Relaxed structures from a DFT study of Al(N(CH3)2)2Br adsorbed on Al-terminated γ-TiAl(110)

They can include metastable forms and reference structures, such as a clean host or a free molecule. Learned potentials proposed many of the starting structures, and made any amorphous part.

A slab (Al49BrC4H12N2Ti36), relaxed in rev-vdW-DF2 with the first 48 atoms held:
104
Lattice="12.1905 0 0 -4.0635 11.2331 0 0 0 25" pbc="T T F"
Al 0 1.404 6
Al 4.064 1.404 6
Al 8.127 1.404 6
Al 0 4.212 6
Al 4.064 4.212 6
Al 8.127 4.212 6
Al 0 7.021 6
Al 4.064 7.021 6
Al 8.127 7.021 6
Al 0 9.829 6
Al 4.064 9.829 6
Al 8.127 9.829 6
Ti 2.032 0 7.404
Ti 6.095 0 7.404
Ti 10.159 0 7.404
Ti 2.032 2.808 7.404
Ti 6.095 2.808 7.404
Ti 10.159 2.808 7.404
Ti -2.032 5.617 7.404
Ti 2.032 5.617 7.404
Ti 6.095 5.617 7.404
Ti -2.032 8.425 7.404
Ti 2.032 8.425 7.404
Ti 6.095 8.425 7.404
Al 0 1.404 8.808
Al 4.064 1.404 8.808
Al 8.127 1.404 8.808
Al 0 4.212 8.808
Al 4.064 4.212 8.808
Al 8.127 4.212 8.808
Al 0 7.021 8.808
Al 4.064 7.021 8.808
Al 8.127 7.021 8.808
Al 0 9.829 8.808
Al 4.064 9.829 8.808
Al 8.127 9.829 8.808
Ti 2.032 0 10.212
Ti 6.095 0 10.212
Ti 10.159 0 10.212
Ti 2.032 2.808 10.212
Ti 6.095 2.808 10.212
Ti 10.159 2.808 10.212
Ti -2.032 5.617 10.212
Ti 2.032 5.617 10.212
Ti 6.095 5.617 10.212
Ti -2.032 8.425 10.212
Ti 2.032 8.425 10.212
Ti 6.095 8.425 10.212
Al 0.007 1.394 11.629
Al 4.056 1.392 11.629
Al 8.128 1.402 11.636
Al -0.002 4.214 11.628
Al 4.067 4.214 11.624
Al 8.126 4.21 11.636
Al -0.003 7.026 11.626
Al 4.065 7.032 11.635
Al 8.128 7.021 11.629
Al 4.064 9.826 11.644
Al -0.011 9.833 11.658
Al 8.138 9.832 11.657
Ti 2.035 2.816 12.993
Ti 6.086 2.802 13.046
Ti 10.165 2.806 13.048
Ti -2.029 5.615 13.036
Ti 2.047 5.619 13.023
Ti 6.076 5.613 13.035
Ti -2.033 8.426 13.074
Ti 2.009 8.435 13.071
Ti 6.118 8.43 13.073
Ti 2.034 11.228 13.056
Ti 6.096 11.228 13.054
Ti -2.035 11.214 13.154
Al 0.017 1.436 14.329
Al 4.048 1.43 14.329
Al 0.015 4.21 14.347
Al 0.013 6.988 14.325
Al 8.116 6.984 14.327
Al 8.127 1.404 14.368
Al 4.054 4.21 14.354
Al 8.122 4.207 14.35
Al 4.06 7.026 14.364
Al 4.066 9.828 14.394
Al 0.061 9.801 14.575
Al 8.063 9.803 14.575
Al -2.033 10.946 15.999
N -0.342 9.992 16.539
N 8.461 9.999 16.54
H 11.417 0.589 16.742
H -1.056 7.994 16.744
H 4.841 0.573 16.752
H 9.162 7.999 16.758
H 1.642 10.325 17.228
H 6.477 10.349 17.222
C 0.659 10.83 17.243
C 7.463 10.847 17.237
H 0.597 8.262 17.345
C -0.411 8.71 17.271
C 8.522 8.722 17.279
H 7.511 8.281 17.356
Br 2.036 1.601 17.459
H -0.799 8.856 18.294
H 8.909 8.871 18.302
H 0.354 11.01 18.286
H 7.767 11.03 18.281

A slab (Al49BrC4H12N2Ti36), relaxed in rev-vdW-DF2 with the first 48 atoms held:
104
Lattice="12.1905 0 0 -4.0635 11.2331 0 0 0 25" pbc="T T F"
Al 0 1.404 6
Al 4.064 1.404 6
Al 8.127 1.404 6
Al 0 4.212 6
Al 4.064 4.212 6
Al 8.127 4.212 6
Al 0 7.021 6
Al 4.064 7.021 6
Al 8.127 7.021 6
Al 0 9.829 6
Al 4.064 9.829 6
Al 8.127 9.829 6
Ti 2.032 0 7.404
Ti 6.095 0 7.404
Ti 10.159 0 7.404
Ti 2.032 2.808 7.404
Ti 6.095 2.808 7.404
Ti 10.159 2.808 7.404
Ti -2.032 5.617 7.404
Ti 2.032 5.617 7.404
Ti 6.095 5.617 7.404
Ti -2.032 8.425 7.404
Ti 2.032 8.425 7.404
Ti 6.095 8.425 7.404
Al 0 1.404 8.808
Al 4.064 1.404 8.808
Al 8.127 1.404 8.808
Al 0 4.212 8.808
Al 4.064 4.212 8.808
Al 8.127 4.212 8.808
Al 0 7.021 8.808
Al 4.064 7.021 8.808
Al 8.127 7.021 8.808
Al 0 9.829 8.808
Al 4.064 9.829 8.808
Al 8.127 9.829 8.808
Ti 2.032 0 10.212
Ti 6.095 0 10.212
Ti 10.159 0 10.212
Ti 2.032 2.808 10.212
Ti 6.095 2.808 10.212
Ti 10.159 2.808 10.212
Ti -2.032 5.617 10.212
Ti 2.032 5.617 10.212
Ti 6.095 5.617 10.212
Ti -2.032 8.425 10.212
Ti 2.032 8.425 10.212
Ti 6.095 8.425 10.212
Al -0.001 1.402 11.636
Al 4.061 1.406 11.628
Al 8.131 1.407 11.624
Al 0.001 4.213 11.629
Al 4.061 4.218 11.626
Al 8.128 4.224 11.635
Al 8.128 7.018 11.644
Al 0.007 9.819 11.629
Al 4.056 9.817 11.629
Al 8.128 9.827 11.636
Al 0.011 7.024 11.657
Al 4.052 7.025 11.658
Ti 6.099 0.009 12.993
Ti 2.035 2.807 13.036
Ti 6.111 2.812 13.023
Ti 10.14 2.805 13.035
Ti -2.025 11.232 13.048
Ti 6.086 11.227 13.045
Ti -2.009 5.622 13.073
Ti 2.031 5.619 13.074
Ti 6.072 5.627 13.072
Ti -2.031 8.421 13.054
Ti 6.098 8.42 13.056
Ti 2.029 8.407 13.154
Al 4.079 1.402 14.347
Al -0.01 4.177 14.327
Al 4.076 4.181 14.326
Al 0.017 9.862 14.328
Al 4.048 9.856 14.327
Al -0.005 1.399 14.351
Al 8.117 1.403 14.354
Al 8.123 4.218 14.364
Al 8.129 7.021 14.394
Al 8.127 9.829 14.368
Al -0.065 6.996 14.575
Al 4.125 6.994 14.576
Al 2.03 8.141 15.997
N 0.333 7.197 16.54
N 3.723 7.192 16.54
H -0.776 9.02 16.738
H 4.838 9.01 16.748
H 1.035 5.196 16.766
H 3.014 5.192 16.755
H -1.652 7.547 17.219
H 5.708 7.531 17.225
C -0.666 8.046 17.235
C 4.724 8.034 17.241
C 0.392 5.92 17.282
C 3.658 5.912 17.277
H -0.62 5.48 17.354
H 4.667 5.468 17.352
Br 2.032 10.036 17.447
H 0.773 6.073 18.307
H 3.272 6.061 18.301
H -0.364 8.23 18.279
H 4.42 8.215 18.284

A slab (Al49BrC4H12N2Ti36), relaxed in rev-vdW-DF2 with the first 48 atoms held:
104
Lattice="12.1905 0 0 -4.0635 11.2331 0 0 0 25" pbc="T T F"
Al 0 1.404 6
Al 4.064 1.404 6
Al 8.127 1.404 6
Al 0 4.212 6
Al 4.064 4.212 6
Al 8.127 4.212 6
Al 0 7.021 6
Al 4.064 7.021 6
Al 8.127 7.021 6
Al 0 9.829 6
Al 4.064 9.829 6
Al 8.127 9.829 6
Ti 2.032 0 7.404
Ti 6.095 0 7.404
Ti 10.159 0 7.404
Ti 2.032 2.808 7.404
Ti 6.095 2.808 7.404
Ti 10.159 2.808 7.404
Ti -2.032 5.617 7.404
Ti 2.032 5.617 7.404
Ti 6.095 5.617 7.404
Ti -2.032 8.425 7.404
Ti 2.032 8.425 7.404
Ti 6.095 8.425 7.404
Al 0 1.404 8.808
Al 4.064 1.404 8.808
Al 8.127 1.404 8.808
Al 0 4.212 8.808
Al 4.064 4.212 8.808
Al 8.127 4.212 8.808
Al 0 7.021 8.808
Al 4.064 7.021 8.808
Al 8.127 7.021 8.808
Al 0 9.829 8.808
Al 4.064 9.829 8.808
Al 8.127 9.829 8.808
Ti 2.032 0 10.212
Ti 6.095 0 10.212
Ti 10.159 0 10.212
Ti 2.032 2.808 10.212
Ti 6.095 2.808 10.212
Ti 10.159 2.808 10.212
Ti -2.032 5.617 10.212
Ti 2.032 5.617 10.212
Ti 6.095 5.617 10.212
Ti -2.032 8.425 10.212
Ti 2.032 8.425 10.212
Ti 6.095 8.425 10.212
Al 0.012 1.408 11.65
Al 4.071 1.396 11.648
Al 8.113 1.394 11.617
Al 0.007 4.202 11.641
Al 4.062 4.219 11.63
Al 8.126 4.211 11.623
Al 0.001 7.012 11.62
Al 4.065 7.031 11.634
Al 8.122 7.028 11.629
Al 0.002 9.828 11.629
Al 8.128 9.839 11.643
Al 4.059 9.835 11.66
Ti 6.078 2.815 13
Ti 2.024 5.624 13.041
Ti 6.117 5.63 13.026
Ti 10.147 5.604 13.026
Ti -2.043 8.422 13.029
Ti 2.061 0.017 13.075
Ti 10.159 0.003 13.073
Ti 2.087 2.804 13.094
Ti 10.145 2.792 13.05
Ti 2.048 8.429 13.064
Ti 6.086 8.449 13.082
Ti 1.992 11.198 13.118
Al 8.096 1.416 14.286
Al 8.12 4.209 14.339
Al 4.079 4.254 14.341
Al -0.02 6.988 14.323
Al 4.078 7.019 14.345
Al 0.019 1.411 14.381
Al -0.001 4.201 14.354
Al 8.134 7.026 14.359
Al -0.124 9.748 14.404
Al 8.144 9.841 14.387
Al 4.137 1.45 14.598
Al 4.121 9.854 14.598
Al 1.842 10.888 15.858
H 6.54 2.499 16.403
N 4.842 1.218 16.528
N 3.555 10.19 16.573
H 8.478 0.909 16.766
H 2.973 8.161 16.86
H 2.955 0.352 17.037
Br 0.302 9.196 17.007
C 5.677 2.313 17.06
H 5.102 3.256 17.117
C 4.389 11.175 17.296
C 3.676 1.076 17.435
C 3.569 8.935 17.36
H 5.432 10.822 17.373
H 3.17 2.054 17.524
H 4.609 8.574 17.46
H 6.039 2.069 18.076
H 8.06 0.116 18.313
H 3.986 0.746 18.442
H 3.151 9.094 18.369

A slab (Al49BrC4H12N2Ti36), relaxed in rev-vdW-DF2 with the first 48 atoms held:
104
Lattice="12.1905 0 0 -4.0635 11.2331 0 0 0 25" pbc="T T F"
Al 0 1.404 6
Al 4.064 1.404 6
Al 8.127 1.404 6
Al 0 4.212 6
Al 4.064 4.212 6
Al 8.127 4.212 6
Al 0 7.021 6
Al 4.064 7.021 6
Al 8.127 7.021 6
Al 0 9.829 6
Al 4.064 9.829 6
Al 8.127 9.829 6
Ti 2.032 0 7.404
Ti 6.095 0 7.404
Ti 10.159 0 7.404
Ti 2.032 2.808 7.404
Ti 6.095 2.808 7.404
Ti 10.159 2.808 7.404
Ti -2.032 5.617 7.404
Ti 2.032 5.617 7.404
Ti 6.095 5.617 7.404
Ti -2.032 8.425 7.404
Ti 2.032 8.425 7.404
Ti 6.095 8.425 7.404
Al 0 1.404 8.808
Al 4.064 1.404 8.808
Al 8.127 1.404 8.808
Al 0 4.212 8.808
Al 4.064 4.212 8.808
Al 8.127 4.212 8.808
Al 0 7.021 8.808
Al 4.064 7.021 8.808
Al 8.127 7.021 8.808
Al 0 9.829 8.808
Al 4.064 9.829 8.808
Al 8.127 9.829 8.808
Ti 2.032 0 10.212
Ti 6.095 0 10.212
Ti 10.159 0 10.212
Ti 2.032 2.808 10.212
Ti 6.095 2.808 10.212
Ti 10.159 2.808 10.212
Ti -2.032 5.617 10.212
Ti 2.032 5.617 10.212
Ti 6.095 5.617 10.212
Ti -2.032 8.425 10.212
Ti 2.032 8.425 10.212
Ti 6.095 8.425 10.212
Al 0.003 1.41 11.615
Al 4.064 1.394 11.624
Al 8.124 1.393 11.631
Al 0.005 4.223 11.628
Al 4.065 4.222 11.63
Al 8.121 4.206 11.614
Al -0.014 7.032 11.648
Al 4.074 7.028 11.646
Al 8.134 7.026 11.65
Al -0.015 9.814 11.648
Al 4.074 9.823 11.646
Al 8.136 9.825 11.65
Ti 2.042 0.002 13.032
Ti 2.06 2.814 13.022
Ti 6.071 2.795 13.017
Ti 10.153 2.814 13.015
Ti -2.03 5.613 13.03
Ti 10.177 0.007 13.055
Ti 2.028 5.637 13.057
Ti 6.109 5.613 13.053
Ti 2.038 8.424 13.076
Ti 6.139 8.427 13.089
Ti 2.018 11.209 13.056
Ti -2.108 8.423 13.187
Al 8.124 1.394 14.345
Al -0.005 1.472 14.294
Al 8.1 4.145 14.296
Al 0.015 4.215 14.341
Al 4.07 1.403 14.352
Al 4.069 4.218 14.355
Al -0.007 7.025 14.393
Al 4.091 7.024 14.383
Al -0.008 9.815 14.393
Al 4.088 9.83 14.383
Al 8.078 6.891 14.542
Al 8.084 9.96 14.543
Al -2.502 8.421 16.071
H -1.856 5.655 16.352
H -1.847 11.185 16.358
N 8.569 6.846 16.511
N -3.617 9.999 16.511
H 0.766 0.846 16.878
H 8.883 4.766 16.875
C 9.424 5.729 16.963
H 6.579 7.476 16.955
H 6.582 9.373 16.953
C -2.76 11.114 16.967
H 6.961 5.814 17.418
C 7.367 6.84 17.373
C 7.37 10.009 17.371
H 6.965 11.036 17.414
Br -0.67 8.418 17.579
H 9.715 5.871 18.018
H -2.472 10.97 18.023
H 7.601 7.165 18.401
H 7.601 9.684 18.4
